Relaxed structures: I41/amd Sn(101) on R-3m Ti8C5(01-15)

3 cells of Sn(101) on 1 of Ti8C5(01-15), with [010] along [2-1-10]; the film is strained by +4.8% and +1.5% in the plane and −2.2% along its normal. The learned potential PET-MAD placed the film on the substrate, for up to three pairs of terminations. DFT then relaxed up to 6 Å on each side of the interface, with the rest of the substrate held and the rest of the film rigid, and the same atoms of each slab alone.

The interface (25 C, 30 Sn and 40 Ti atoms), relaxed in r2SCAN+rVV10:
95
Lattice="6.117 0 0 3.0585 10.1181 0 0 0 38.4" pbc="T T F"
Ti 6.115 6.628 6.729
Ti 3.055 6.654 6.675
C 4.587 7.982 7.122
C 7.642 7.984 7.12
C 3.06 2.905 7.282
Ti 6.114 9.231 7.814
Ti 1.614 4.21 7.868
Ti 4.498 4.211 7.871
Ti 3.055 9.161 7.939
C 6.117 5.591 8.445
C 3.056 5.593 8.473
Ti 3.059 1.977 9.073
Ti 4.543 6.942 9.12
Ti 7.686 6.941 9.12
Ti 6.116 1.929 9.184
C 1.529 3.27 9.732
C 4.587 3.271 9.732
C 3.058 8.332 9.775
Ti 3.057 4.617 10.35
Ti 6.117 4.573 10.351
Ti 4.548 9.754 10.458
Ti 7.683 9.754 10.456
C 3.058 0.996 11.039
C 6.117 1.002 11.035
Ti 1.488 2.358 11.617
Ti 4.627 2.358 11.617
Ti 3.059 7.511 11.724
Ti 6.117 7.473 11.759
C 6.117 3.75 12.327
C 4.588 8.809 12.327
C 7.646 8.809 12.327
Ti 6.117 0.026 12.904
Ti 6.117 10.112 12.943
Ti 4.628 5.133 13.038
Ti 7.606 5.133 13.038
C 3.058 6.497 13.62
C 6.117 6.497 13.62
Ti 4.626 7.866 14.193
Ti 7.607 7.866 14.193
Ti 3.057 2.864 14.336
Ti 6.116 2.898 14.294
C 1.532 4.199 14.918
C 4.585 4.198 14.918
C 6.117 9.241 14.911
Ti 3.058 5.505 15.53
Ti 6.118 5.54 15.483
Ti 1.583 0.499 15.611
Ti 4.535 0.5 15.611
C 6.117 1.855 16.15
C 3.057 1.874 16.186
Ti 1.577 3.235 16.773
Ti 4.536 3.234 16.774
Ti 6.117 8.362 16.849
Ti 3.058 8.366 16.92
C 3.06 4.665 17.502
C 4.584 9.678 17.525
C 7.65 9.678 17.525
Ti 6.117 0.906 17.98
Ti 3.06 0.872 18.081
Ti 4.515 5.945 18.334
Ti 7.718 5.947 18.331
C 6.117 7.314 18.748
C 3.056 7.333 18.787
Sn 6.115 3.486 19.246
Ti 4.602 8.665 19.344
Ti 7.629 8.663 19.341
Sn 3.054 3.456 19.5
Sn 6.113 0.67 20.82
Sn 6.117 6.371 20.914
Sn 3.049 0.337 21.088
Sn 3.06 6.858 21.174
Sn 6.117 1.649 23.548
Sn 3.058 4.926 23.538
Sn 6.125 8.429 23.509
Sn 3.055 1.941 23.609
Sn 6.118 5.332 23.789
Sn 3.066 8.735 23.861
Sn 6.102 3.348 26.111
Sn 3.043 6.72 26.111
Sn 6.102 10.093 26.111
Sn 6.101 0.299 26.635
Sn 3.042 3.672 26.635
Sn 6.101 7.044 26.635
Sn 3.042 1.631 28.983
Sn 6.101 5.004 28.983
Sn 3.042 8.377 28.983
Sn 6.103 1.876 29.298
Sn 3.044 5.248 29.298
Sn 6.103 8.621 29.298
Sn 3.047 3.263 31.623
Sn 6.106 6.636 31.623
Sn 3.047 10.009 31.623
Sn 3.046 0.251 31.827
Sn 6.104 3.623 31.827
Sn 3.046 6.996 31.827

The slab of R-3m Ti8C5(01-15) alone (25 C and 40 Ti atoms), relaxed in r2SCAN+rVV10:
65
Lattice="6.117 0 0 3.0585 10.1181 0 0 0 25.6" pbc="T T F"
Ti 3.055 6.654 6.505
Ti 6.115 6.628 6.558
C 7.642 7.984 6.95
C 4.587 7.982 6.951
C 3.06 2.905 7.111
Ti 6.114 9.231 7.644
Ti 1.614 4.21 7.698
Ti 4.498 4.211 7.701
Ti 3.055 9.161 7.768
C 3.056 5.593 8.303
C 6.117 5.591 8.275
Ti 3.059 1.977 8.903
Ti 4.543 6.942 8.949
Ti 6.116 1.929 9.014
Ti 7.686 6.941 8.95
C 1.529 3.27 9.562
C 4.587 3.271 9.562
C 3.058 8.332 9.605
Ti 3.057 4.617 10.179
Ti 6.117 4.573 10.181
Ti 4.548 9.754 10.288
Ti 7.683 9.754 10.286
C 3.058 0.996 10.869
C 6.117 1.002 10.865
Ti 1.488 2.358 11.446
Ti 4.627 2.358 11.446
Ti 3.059 7.511 11.553
Ti 6.117 7.473 11.588
C 6.117 3.75 12.156
C 4.588 8.809 12.156
C 7.646 8.809 12.156
Ti 6.117 0.026 12.734
Ti 6.117 10.112 12.773
Ti 4.628 5.133 12.868
Ti 7.606 5.133 12.868
C 3.058 6.497 13.45
C 6.117 6.497 13.45
Ti 4.631 7.871 14.025
Ti 7.602 7.871 14.025
Ti 6.117 2.881 14.135
Ti 3.059 2.848 14.182
C 1.535 4.184 14.736
C 4.582 4.184 14.737
C 6.117 9.257 14.732
Ti 3.058 5.511 15.334
Ti 6.117 5.517 15.312
Ti 1.582 0.521 15.454
Ti 4.536 0.521 15.454
C 3.059 1.897 16.082
C 6.118 1.872 16.092
Ti 1.58 3.292 16.604
Ti 4.536 3.292 16.605
Ti 3.058 8.324 16.743
Ti 6.118 8.36 16.658
C 7.655 9.679 17.35
C 3.058 4.622 17.402
C 4.58 9.68 17.351
Ti 3.06 0.841 17.918
Ti 6.115 0.867 17.855
Ti 4.513 6.051 17.876
Ti 7.721 6.051 17.877
C 6.118 7.316 18.622
C 3.058 7.349 18.677
Ti 4.627 8.613 19.114
Ti 7.607 8.614 19.114

The strained slab of I41/amd Sn(101) alone (30 Sn atoms), relaxed in r2SCAN+rVV10:
30
Lattice="6.117 0 0 3.0585 10.1181 0 0 0 24" pbc="T T F"
Sn 6.113 0.069 6.557
Sn 3.057 3.442 6.559
Sn 6.113 6.819 6.555
Sn 3.057 0.43 6.743
Sn 6.113 3.802 6.741
Sn 3.054 7.173 6.742
Sn 6.117 1.821 9.08
Sn 3.06 5.194 9.082
Sn 6.118 8.567 9.08
Sn 3.057 2.047 9.391
Sn 6.118 5.419 9.393
Sn 3.058 8.792 9.394
Sn 3.06 0.014 11.729
Sn 6.119 3.387 11.729
Sn 3.06 6.76 11.729
Sn 6.118 0.338 12.253
Sn 3.06 3.711 12.253
Sn 6.118 7.083 12.253
Sn 3.059 1.671 14.601
Sn 6.118 5.043 14.601
Sn 3.059 8.416 14.601
Sn 6.12 1.915 14.917
Sn 3.061 5.287 14.917
Sn 6.12 8.66 14.917
Sn 3.064 3.303 17.242
Sn 6.123 6.675 17.242
Sn 3.064 10.048 17.242
Sn 3.063 0.29 17.445
Sn 6.121 3.662 17.445
Sn 3.063 7.035 17.445

The interface (25 C, 30 Sn and 40 Ti atoms), relaxed in r2SCAN+rVV10:
95
Lattice="6.117 0 0 3.0585 10.1181 0 0 0 38.4" pbc="T T F"
Ti 1.491 4.391 6.639
Ti 4.62 4.39 6.639
C 3.056 5.665 7.081
C 6.114 5.713 7.103
Ti 6.116 2.04 7.825
Ti 3.056 2.006 7.904
Ti 4.521 6.955 7.859
Ti 7.711 6.955 7.861
C 3.059 8.383 8.335
C 1.53 3.327 8.409
C 4.585 3.326 8.409
Ti 3.057 4.654 9.024
Ti 6.116 4.632 9.108
Ti 4.533 9.702 9.142
Ti 7.698 9.702 9.14
C 3.058 0.985 9.66
C 6.115 0.977 9.664
Ti 1.474 2.354 10.287
Ti 4.64 2.353 10.288
Ti 3.057 7.477 10.415
Ti 6.116 7.471 10.429
C 6.117 3.735 11.014
C 4.583 8.804 11.002
C 7.649 8.804 11.001
Ti 6.115 0.021 11.572
Ti 6.117 10.101 11.614
Ti 4.632 5.13 11.726
Ti 7.6 5.13 11.726
C 3.058 6.497 12.293
C 6.117 6.497 12.293
Ti 4.628 7.862 12.875
Ti 7.606 7.862 12.875
Ti 3.058 2.851 13.009
Ti 6.117 2.883 12.97
C 1.529 4.186 13.587
C 4.588 4.186 13.587
C 6.117 9.245 13.587
Ti 3.058 5.484 14.205
Ti 6.118 5.527 14.158
Ti 1.574 0.512 14.291
Ti 4.544 0.514 14.289
C 3.06 1.88 14.864
C 6.119 1.873 14.869
Ti 1.558 3.241 15.447
Ti 4.557 3.241 15.444
Ti 3.064 8.358 15.588
Ti 6.118 8.393 15.559
C 3.061 4.62 16.189
C 4.588 9.687 16.183
C 7.654 9.692 16.169
Ti 3.055 0.906 16.722
Ti 6.126 0.88 16.761
Ti 4.542 6.013 16.863
Ti 7.69 6.013 16.858
C 3.063 7.384 17.473
C 6.117 7.374 17.48
Ti 7.716 8.741 18.041
Ti 3.04 3.756 18.072
Ti 4.528 8.744 18.067
Ti 6.143 3.715 18.284
C 4.598 5.003 18.731
C 3.067 10.085 18.708
C 1.516 5.001 18.756
Ti 3.049 6.331 19.33
Ti 6.12 6.38 19.287
Sn 4.505 1.341 19.353
Sn 1.51 1.366 19.558
Sn 4.58 4.378 20.993
Sn 7.617 8.215 20.97
Sn 4.573 7.958 21.209
Sn 1.508 4.952 21.438
Sn 7.644 9.875 23.382
Sn 1.522 2.807 23.622
Sn 4.581 9.913 23.561
Sn 4.582 3.102 23.735
Sn 4.603 6.238 23.738
Sn 7.659 6.763 23.986
Sn 4.574 1.286 26.172
Sn 1.516 4.659 26.172
Sn 4.575 8.031 26.172
Sn 1.515 1.61 26.696
Sn 4.574 4.983 26.696
Sn 7.632 8.355 26.696
Sn 4.574 2.942 29.044
Sn 7.632 6.315 29.044
Sn 4.574 9.688 29.044
Sn 1.517 3.187 29.36
Sn 4.575 6.559 29.36
Sn 7.634 9.932 29.36
Sn 1.52 1.202 31.685
Sn 4.578 4.574 31.685
Sn 7.637 7.947 31.685
Sn 4.577 1.562 31.888
Sn 1.518 4.934 31.888
Sn 4.577 8.307 31.888

The slab of R-3m Ti8C5(01-15) alone (25 C and 40 Ti atoms), relaxed in r2SCAN+rVV10:
65
Lattice="6.117 0 0 3.0585 10.1181 0 0 0 25.6" pbc="T T F"
Ti 1.491 4.391 6.502
Ti 4.62 4.39 6.502
C 3.056 5.665 6.945
C 6.114 5.713 6.966
Ti 6.116 2.04 7.688
Ti 4.521 6.955 7.722
Ti 7.711 6.955 7.725
Ti 3.056 2.006 7.768
C 3.059 8.383 8.199
C 1.53 3.327 8.272
C 4.585 3.326 8.272
Ti 3.057 4.654 8.888
Ti 6.116 4.632 8.972
Ti 4.533 9.702 9.005
Ti 7.698 9.702 9.003
C 3.058 0.985 9.523
C 6.115 0.977 9.527
Ti 1.474 2.354 10.151
Ti 4.64 2.353 10.151
Ti 3.057 7.477 10.279
Ti 6.116 7.471 10.292
C 6.117 3.735 10.877
C 4.583 8.804 10.865
C 7.649 8.804 10.864
Ti 6.115 0.021 11.436
Ti 6.117 10.101 11.477
Ti 4.632 5.13 11.589
Ti 7.6 5.13 11.589
C 3.058 6.497 12.157
C 6.117 6.497 12.157
Ti 4.628 7.862 12.739
Ti 7.606 7.862 12.739
Ti 6.117 2.883 12.834
Ti 3.058 2.851 12.873
C 1.529 4.186 13.45
C 4.588 4.186 13.45
C 6.117 9.245 13.45
Ti 6.118 5.529 14.024
Ti 3.058 5.482 14.06
Ti 1.567 0.51 14.167
Ti 4.551 0.51 14.166
C 3.059 1.87 14.734
C 6.118 1.872 14.723
Ti 1.565 3.235 15.327
Ti 4.552 3.235 15.327
Ti 3.06 8.364 15.441
Ti 6.118 8.4 15.43
C 3.059 4.641 16.018
C 4.591 9.703 16.055
C 7.645 9.704 16.054
Ti 3.06 0.943 16.592
Ti 6.117 0.891 16.706
Ti 4.547 6.033 16.677
Ti 7.688 6.033 16.677
C 3.059 7.399 17.31
C 6.118 7.368 17.338
Ti 3.059 3.823 17.87
Ti 4.513 8.76 17.931
Ti 7.722 8.759 17.929
Ti 6.119 3.779 17.99
C 3.059 10.049 18.468
C 4.601 5.029 18.642
C 7.635 5.03 18.644
Ti 3.061 6.347 19.104
Ti 6.118 6.375 19.078
